Relaxed surfaces of SbBr4 (P-43m)

Miller indices refer to the conventional cell with roughly a = 5.5 Å. A slab's termination, or an adsorbate's site, needn't be the most stable one. Unless it was free, the lattice is the bulk crystal's, which may come from another functional.

A (111) slab (20 Br and 5 Sb atoms), relaxed in r2SCAN+rVV10 with the first 5 atoms held:
25
Lattice="7.8283 0 0 3.9142 6.7795 0 0 0 27.9147" pbc="T T F"
Br 7.828 2.407 13.532
Br 5.999 5.576 13.532
Br 9.658 5.576 13.532
Br 3.914 2.26 13.74
Sb 0 0 14.383
Br 3.914 0.132 6.946
Br 2.072 3.324 6.946
Br 5.757 3.324 6.946
Sb 7.828 4.52 7.773
Br 0 0 8.294
Br 1.952 1.127 10.234
Br 5.876 1.127 10.234
Br 3.914 4.525 10.234
Br 7.828 4.52 10.31
Sb 3.914 2.26 11.259
Br 3.914 0.281 16.794
Br 2.2 3.25 16.794
Br 5.628 3.25 16.794
Br 0 0 16.933
Sb 7.828 4.52 17.203
Br 7.828 4.52 19.687
Br 1.999 1.154 20.219
Br 5.829 1.154 20.219
Br 3.914 4.471 20.219
Sb 3.914 2.26 21.392

A (111) slab (20 Br and 5 Sb atoms), relaxed in r2SCAN+rVV10 with the first 10 atoms held:
25
Lattice="7.8283 0 0 3.9142 6.7795 0 0 0 30.4681" pbc="T T F"
Br 3.914 0.148 13.532
Br 2.085 3.316 13.532
Br 5.744 3.316 13.532
Br 0 0 13.74
Sb 7.828 4.52 14.383
Br 1.829 1.056 16.728
Br 5.999 1.056 16.728
Br 3.914 4.667 16.728
Br 7.828 4.52 16.936
Sb 3.914 2.26 17.579
Br 2 1.155 6.953
Br 5.828 1.155 6.953
Br 3.914 4.47 6.953
Sb 3.914 2.26 8.145
Br 7.828 2.392 10.306
Br 5.986 5.583 10.306
Br 9.671 5.583 10.306
Sb 0 0 11.164
Br 3.914 2.26 11.357
Br 7.828 2.54 20.045
Br 6.114 5.509 20.045
Br 9.543 5.509 20.045
Br 3.914 2.26 20.104
Sb 0 0 20.451
Br 0 0 22.937

A (221) slab (24 Br and 6 Sb atoms), relaxed in r2SCAN+rVV10 with the first 12 atoms held:
30
Lattice="7.8283 0 0 3.9142 11.7425 0 0 0 25.5918" pbc="T T F"
Br 7.828 9.913 10.83
Br 3.914 9.828 11.071
Br 5.744 6.438 11.813
Br 9.913 6.438 11.813
Sb 7.828 7.828 12.305
Br 3.914 3.39 12.675
Br 7.828 3.304 12.916
Br 5.744 11.657 13.658
Br 9.913 11.657 13.658
Sb 3.914 1.305 14.15
Br 3.914 8.608 14.521
Br 7.828 8.523 14.762
Br 3.914 10.651 7.397
Br 6.316 7.762 8.196
Br 9.341 7.762 8.196
Sb 3.914 8.598 8.808
Br 7.828 4.263 9.225
Br 2.411 1.351 9.995
Br 5.417 1.351 9.995
Br 3.914 5.058 10.073
Sb 7.828 2.195 10.609
Br 6.335 5.268 15.581
Br 9.322 5.268 15.581
Sb 3.914 6.289 15.602
Br 3.914 2.074 16.537
Br 7.828 1.874 16.686
Br 5.838 10.425 17.475
Br 9.819 10.425 17.475
Br 3.914 6.949 18.008
Sb 7.828 0.021 18.365

A (311) slab (28 Br and 7 Sb atoms), relaxed in r2SCAN+rVV10 with the first 12 atoms held:
35
Lattice="7.8283 0 0 3.9142 12.9818 0 0 0 26.1809" pbc="T T F"
Sb 7.828 4.721 11.811
Br 1.829 0.552 12.147
Br 5.999 0.552 12.147
Br 7.828 7.235 12.256
Br 3.914 7.004 12.365
Sb 3.914 1.18 13.48
Br 5.999 9.993 13.816
Br 9.658 9.993 13.816
Br 3.914 3.695 13.925
Br 7.828 3.463 14.034
Sb 3.914 10.621 15.149
Br 7.828 12.905 15.703
Br 5.418 11.486 7.085
Br 10.239 11.486 7.085
Sb 7.828 11.82 8.016
Br 3.914 1.252 8.682
Br 6.289 7.383 8.812
Br 9.367 7.383 8.812
Sb 3.914 7.615 9.9
Br 7.828 0.318 10.056
Br 3.914 10.056 10.264
Br 7.828 10.746 10.273
Br 2.037 3.957 10.49
Br 5.792 3.957 10.49
Br 7.828 0.125 15.546
Br 2.491 6.594 15.761
Br 5.337 6.594 15.761
Sb 7.828 6.979 16.489
Br 1.979 2.947 17.245
Br 5.849 2.947 17.245
Br 7.828 9.389 17.202
Br 3.914 9.763 17.513
Sb 3.914 2.93 18.843
Br 7.828 6.013 18.79
Br 3.914 5.354 19.443

A (210) slab (24 Br and 6 Sb atoms), relaxed in r2SCAN+rVV10 with the first 13 atoms held:
30
Lattice="5.5355 0 0 0 12.3777 0 0 0 28.6355" pbc="T T F"
Br 4.061 0.498 11.432
Br 1.474 6.767 11.593
Sb 0 2.476 12.091
Br 1.474 10.561 12.589
Br 4.061 4.453 12.75
Br 4.061 7.924 13.907
Br 1.474 1.816 14.069
Sb 0 9.902 14.567
Br 1.474 5.61 15.064
Br 4.061 11.88 15.226
Br 4.061 2.973 16.383
Br 1.474 9.243 16.544
Sb 0 4.951 17.042
Br 3.516 1.401 4.35
Sb 2.115 2.264 6.249
Br 1.566 0.082 7.32
Br 4.068 2.885 7.741
Br 4.543 6.327 8.815
Br 1.425 9.254 8.813
Br 1.447 3.112 10.122
Sb 5.295 8.152 10.355
Br 1.534 0.54 17.668
Br 4.213 6.993 18.153
Br 1.533 4.064 18.74
Sb 5.143 11.976 19.037
Br 3.131 8.865 19.479
Br 4.43 1.69 20.227
Br 1.155 7.155 20.924
Br 1.054 11.105 20.909
Br 5.024 5.791 21.819

A (100) slab (12 Br and 3 Sb atoms), relaxed in r2SCAN+rVV10:
15
Lattice="5.5355 0 0 0 5.5355 0 0 0 28.2993" pbc="T T F"
Br 4.232 1.304 7.172
Br 1.304 4.232 7.172
Sb 0 0 8.855
Br 1.692 1.692 9.943
Br 3.844 3.844 9.943
Br 4.096 1.44 12.63
Br 1.44 4.096 12.63
Sb 0 0 14.15
Br 1.44 1.44 15.669
Br 4.096 4.096 15.669
Br 3.844 1.692 18.356
Br 1.692 3.844 18.356
Sb 0 0 19.444
Br 1.304 1.304 21.127
Br 4.232 4.232 21.127

A (211) slab (24 Br and 6 Sb atoms), relaxed in r2SCAN+rVV10 with the first 15 atoms held:
30
Lattice="7.8283 0 0 0 9.5877 0 0 0 29.1903" pbc="T T F"
Br 1.829 2.345 11.66
Br 5.999 2.345 11.66
Sb 3.914 3.196 12.863
Br 3.914 5.749 12.863
Br 0 5.541 13.011
Br 2.085 8.737 13.92
Br 5.744 8.737 13.92
Sb 0 0 15.123
Br 0 2.553 15.123
Br 3.914 2.345 15.271
Br 1.829 5.541 16.179
Br 5.999 5.541 16.179
Sb 3.914 6.392 17.383
Br 3.914 8.945 17.383
Br 0 8.737 17.531
Br 1.995 0.439 7.581
Br 5.834 0.439 7.581
Br 3.914 4.042 7.683
Sb 3.914 1.112 9.052
Br 1.967 5.355 9.341
Br 5.861 5.355 9.341
Sb 0 6.267 10.601
Br 3.914 8.572 10.562
Br 0 8.73 10.654
Br 2.509 2.438 18.568
Br 5.319 2.438 18.568
Sb 0 2.793 19.188
Br 3.914 5.879 19.83
Br 0 5.195 19.912
Br 0 1.664 21.41
